Relaxed structures from a DFT study of F on O's site in amorphous In2O3

They can include metastable forms and reference structures, such as a clean host or a free molecule. Learned potentials proposed many of the starting structures, and made any amorphous part.

A periodic cell (FIn72O107, charge +1), relaxed in r2SCAN:
180
Lattice="13.5484 0 0 0 13.5484 0 0 0 13.5484" pbc="T T T"
In 9.67 6.354 0.041
In 0.512 2.552 0.119
O 5.288 4.727 0.09
In 3.915 11.303 0.347
In 12.871 6.641 0.627
In 11.286 3.676 0.742
O 11.056 10.777 0.696
O 0.793 11.359 0.739
O 1.061 0.715 0.963
O 12.89 8.717 1.023
O 2.808 9.533 1.123
O 3.1 6.338 1.204
O 9.829 8.178 1.224
In 12.493 12.252 1.226
In 4.364 8.079 1.302
In 6.818 5.505 1.36
In 9.176 10.351 1.434
O 5.755 11.081 1.355
O 4.465 2.279 1.493
O 11.186 5.667 1.494
In 9.35 0.744 1.614
In 2.996 0.671 1.725
In 3.777 4.386 1.676
O 8.299 12.478 1.698
O 6.297 7.465 1.86
O 13.067 3.096 1.958
O 0.586 6.032 2.092
O 10.33 2.597 2.235
O 8.669 5.215 2.191
O 3.171 12.167 2.234
O 11.278 0.018 2.321
O 7.782 1.974 2.465
In 1.696 10.766 2.676
O 5.572 4.541 2.883
O 2.299 3.828 3.028
In 10.054 6.667 3.033
In 12.296 9.323 2.951
In 5.873 2.051 3.136
In 1.841 7.222 3.133
O 13.203 11.355 3.067
In 6.732 11.957 3.062
O 8.034 10.14 3.173
O 5.462 0.023 3.285
In 12.026 1.771 3.326
In 0.329 4.458 3.389
O 3.689 8.035 3.371
In 8.874 3.473 3.51
In 7.038 8.357 3.532
O 0.786 8.985 3.617
O 2.761 0.856 3.829
O 11.784 7.472 3.828
O 10.852 10.513 3.89
O 8.698 7.458 4.348
In 3.825 12.594 4.274
O 5.416 10.864 4.353
F 10.293 4.966 4.533
O 12.686 3.347 4.625
In 2.959 2.786 4.664
O 2.679 10.765 4.654
In 12.147 12.106 4.724
O 12.767 0.527 4.828
O 4.993 2.512 4.922
O 7.431 3.944 4.929
O 0.917 6.158 4.851
O 9.972 2.142 5.01
In 5.768 5.306 4.955
O 5.892 7.493 5.032
In 9.178 10.788 5.012
O 7.833 12.471 4.986
In 4.3 9.13 5.056
O 3.809 4.843 5.534
In 12.465 6.898 5.683
In 1.088 9.656 5.65
In 9.142 0.438 5.931
O 0.077 11.4 6.017
O 10.441 12.29 6.035
In 11.229 3.631 6.053
O 1.622 2.658 6.216
O 7.866 9.694 6.162
In 6.163 11.456 6.219
In 2.519 6.21 6.29
O 2.627 8.305 6.287
O 4.68 13.077 6.284
In 8.278 7.518 6.381
In 0.047 1.248 6.557
O 13.023 8.646 6.572
In 5.501 1.606 6.66
O 7.531 1.372 6.944
O 7.112 5.803 6.927
O 4.992 9.809 6.94
In 7.813 3.735 6.968
O 12.206 5.349 7.024
O 10.349 7.426 6.992
O 12.347 2.641 7.582
O 9.755 3.965 7.594
O 5.95 3.443 7.757
O 1.503 0.279 7.851
In 2.639 3.122 7.95
O 1.743 5.154 7.884
In 11.508 9.027 8.033
In 0.502 11.848 7.986
O 7.105 11.989 7.973
In 3.44 13.1 7.984
O 12.601 13.406 8.037
O 9.713 0.532 8.133
O 4.057 1.599 8.153
In 3.536 8.927 8.217
O 2.45 11.033 8.169
O 4.215 6.833 8.292
In 7.832 10.07 8.3
O 9.905 10.419 8.311
In 10.87 12.301 8.35
O 7.814 7.965 8.424
In 10.591 5.943 8.526
In 13.408 4.402 8.597
In 6.229 6.408 8.772
In 7.74 0.201 8.877
O 12.556 10.667 8.884
In 10.632 2.401 9.025
O 1.1 2.808 9.4
O 11.908 7.491 9.386
O 1.847 8.059 9.433
In 2.687 6.093 9.638
In 5.447 3.025 9.737
O 3.526 3.984 9.664
O 11.557 4.364 9.666
In 0.314 0.874 9.751
O 4.243 9.71 9.986
O 3.735 12.901 10.001
O 6.363 1.17 10.097
O 9.194 6.035 10.129
O 11.936 1.406 10.286
O 8.964 2.602 10.289
In 2.767 11.102 10.315
O 0.836 12.366 10.326
O 6.379 4.85 10.372
O 0.447 5.612 10.405
O 7.562 9.957 10.389
In 0.095 7.764 10.531
In 8.506 7.953 10.537
O 6.393 7.522 10.64
O 10.818 12.262 10.63
O 8.138 12.901 10.787
In 12.645 11.347 10.924
In 2.522 2.936 11.23
In 8.391 4.437 11.318
In 9.129 11.127 11.26
O 10 9.178 11.398
In 5.704 9.488 11.391
In 4.912 0.032 11.502
In 12.07 5.084 11.518
O 4.451 2.197 11.59
O 3.459 5.93 11.555
In 8.06 1.254 11.724
O 1.22 1.36 11.716
O 13.065 9.527 11.764
In 11.312 0.613 12.046
In 5.508 6.216 12.038
O 5.341 11.46 12.174
O 2.341 10.936 12.292
O 11.502 6.975 12.522
O 7.492 3.056 12.64
O 10.239 4.525 12.576
O 0.905 7.473 12.649
O 12.739 12.739 12.658
In 1.385 12.987 12.763
O 7.727 6.043 12.899
O 5.037 8.167 12.891
O 6.383 0.525 12.992
In 1.985 5.746 12.994
In 11.306 9.057 13.03
O 9.542 0.611 13.092
O 12.101 2.246 13.056
O 13.354 4.778 13.142
O 8.28 10.636 13.111
O 3.478 13.344 13.248
In 5.614 2.595 13.288
O 2.333 3.662 13.262
In 1.104 9.49 13.312
In 6.93 12.117 13.513

A periodic cell (FIn72O107, charge +1), relaxed in HSE06:
180
Lattice="13.5484 0 0 0 13.5484 0 0 0 13.5484" pbc="T T T"
In 9.689 6.366 0.026
In 0.523 2.599 0.127
O 5.303 4.744 0.095
In 3.901 11.313 0.349
In 12.877 6.644 0.641
O 11.015 10.743 0.704
O 0.762 11.361 0.741
In 11.254 3.672 0.764
O 1.098 0.773 0.938
O 12.874 8.713 1.037
O 2.804 9.548 1.101
O 3.081 6.321 1.181
O 9.793 8.155 1.232
In 12.446 12.203 1.226
In 4.337 8.064 1.293
In 6.826 5.543 1.366
In 9.121 10.299 1.38
O 5.737 11.108 1.359
O 4.486 2.29 1.487
O 11.175 5.667 1.485
In 9.337 0.736 1.609
In 3.006 0.673 1.715
In 3.799 4.409 1.695
O 8.283 12.479 1.686
O 6.278 7.49 1.871
O 13.046 3.093 1.952
O 0.551 6.043 2.138
O 10.312 2.591 2.245
O 8.652 5.199 2.226
O 3.138 12.17 2.226
O 11.282 0.046 2.258
O 7.78 1.95 2.505
In 1.671 10.769 2.668
O 5.568 4.599 2.876
O 2.306 3.828 3.029
In 10.039 6.647 3.038
In 12.283 9.303 2.976
In 5.862 1.98 3.121
O 13.179 11.35 3.067
In 6.746 11.925 3.07
In 1.809 7.224 3.159
O 8.057 10.12 3.16
In 12.014 1.76 3.325
O 5.466 13.522 3.279
In 0.33 4.438 3.386
O 3.643 8.039 3.351
In 8.851 3.462 3.531
In 7.046 8.348 3.546
O 0.769 8.99 3.622
O 2.803 0.856 3.807
O 11.756 7.456 3.847
O 10.904 10.471 4.003
In 3.826 12.572 4.257
O 8.682 7.426 4.363
O 5.428 10.833 4.357
F 10.287 4.952 4.548
O 12.665 3.345 4.608
O 2.675 10.753 4.628
In 2.969 2.775 4.654
O 12.762 0.518 4.824
In 12.173 12.083 4.77
O 5 2.489 4.893
O 7.424 3.979 4.949
In 5.76 5.325 4.928
O 0.909 6.15 4.864
O 9.953 2.144 5.029
O 5.851 7.489 4.993
In 4.285 9.112 5.042
In 9.186 10.797 5.021
O 7.832 12.447 4.986
O 3.817 4.852 5.526
In 1.097 9.64 5.648
In 12.457 6.891 5.693
In 9.136 0.435 5.941
O 0.115 11.386 6.032
O 10.438 12.314 6.027
In 11.23 3.623 6.061
O 1.635 2.631 6.199
O 7.897 9.676 6.165
In 6.142 11.434 6.227
In 2.505 6.19 6.282
O 2.623 8.283 6.288
O 4.67 13.056 6.274
In 8.326 7.517 6.404
In 0.039 1.242 6.555
In 5.512 1.612 6.641
O 13.026 8.636 6.558
O 7.517 1.333 6.939
O 4.955 9.8 6.922
In 7.818 3.778 6.972
O 12.211 5.342 7.034
O 7.132 5.836 6.956
O 10.369 7.415 7.026
O 12.343 2.635 7.578
O 9.758 3.958 7.6
O 5.982 3.421 7.76
O 1.494 0.282 7.851
In 2.618 3.094 7.95
O 1.758 5.134 7.883
In 11.544 9.03 8.035
In 0.509 11.846 8
O 7.112 11.965 7.959
In 3.431 13.11 7.968
O 12.602 13.389 8.017
O 9.699 0.527 8.147
O 4.05 1.598 8.093
In 3.535 8.922 8.229
O 2.456 11.052 8.193
O 4.243 6.848 8.33
In 7.885 10.078 8.294
O 9.945 10.423 8.275
O 7.835 7.985 8.437
In 10.871 12.314 8.368
In 13.412 4.405 8.606
In 10.617 5.949 8.561
In 6.249 6.439 8.786
In 7.721 0.183 8.865
O 12.578 10.662 8.889
In 10.627 2.401 9.031
O 1.084 2.8 9.388
O 11.929 7.508 9.394
O 1.847 8.02 9.415
In 2.708 6.078 9.623
In 0.305 0.869 9.743
In 5.461 3.041 9.733
O 3.52 3.945 9.661
O 11.573 4.363 9.684
O 4.215 9.703 10.008
O 3.773 12.911 9.979
O 6.372 1.186 10.081
O 9.201 6.048 10.141
O 11.917 1.357 10.267
O 8.991 2.626 10.313
In 2.788 11.14 10.324
O 0.821 12.374 10.309
O 6.383 4.865 10.368
O 0.442 5.604 10.405
O 7.565 9.969 10.376
In 0.116 7.752 10.535
In 8.509 7.964 10.538
O 10.814 12.217 10.626
O 6.414 7.532 10.661
O 8.155 12.921 10.775
In 12.649 11.358 10.921
In 2.526 2.903 11.222
In 8.399 4.448 11.325
In 9.114 11.135 11.265
O 9.96 9.174 11.45
In 5.7 9.493 11.386
In 4.915 0.043 11.501
In 12.095 5.051 11.547
O 3.471 5.938 11.536
O 4.46 2.195 11.585
O 1.224 1.34 11.687
In 8.069 1.264 11.707
O 13.059 9.541 11.766
In 5.508 6.226 12.039
In 11.347 0.671 12.078
O 5.323 11.458 12.178
O 2.31 10.976 12.286
O 11.518 6.973 12.534
O 7.477 3.056 12.609
O 10.251 4.537 12.586
O 0.922 7.499 12.643
O 12.722 12.758 12.674
In 1.372 13.009 12.784
O 7.747 6.038 12.92
O 5.047 8.167 12.895
O 6.388 0.532 12.972
O 12.136 2.367 12.981
In 1.993 5.755 12.96
In 11.326 9.05 13.02
O 9.57 0.692 13.09
O 13.411 4.835 13.148
O 8.236 10.668 13.096
O 2.327 3.665 13.212
In 5.612 2.62 13.271
In 1.1 9.507 13.302
O 3.479 13.344 13.251
In 6.894 12.136 13.527
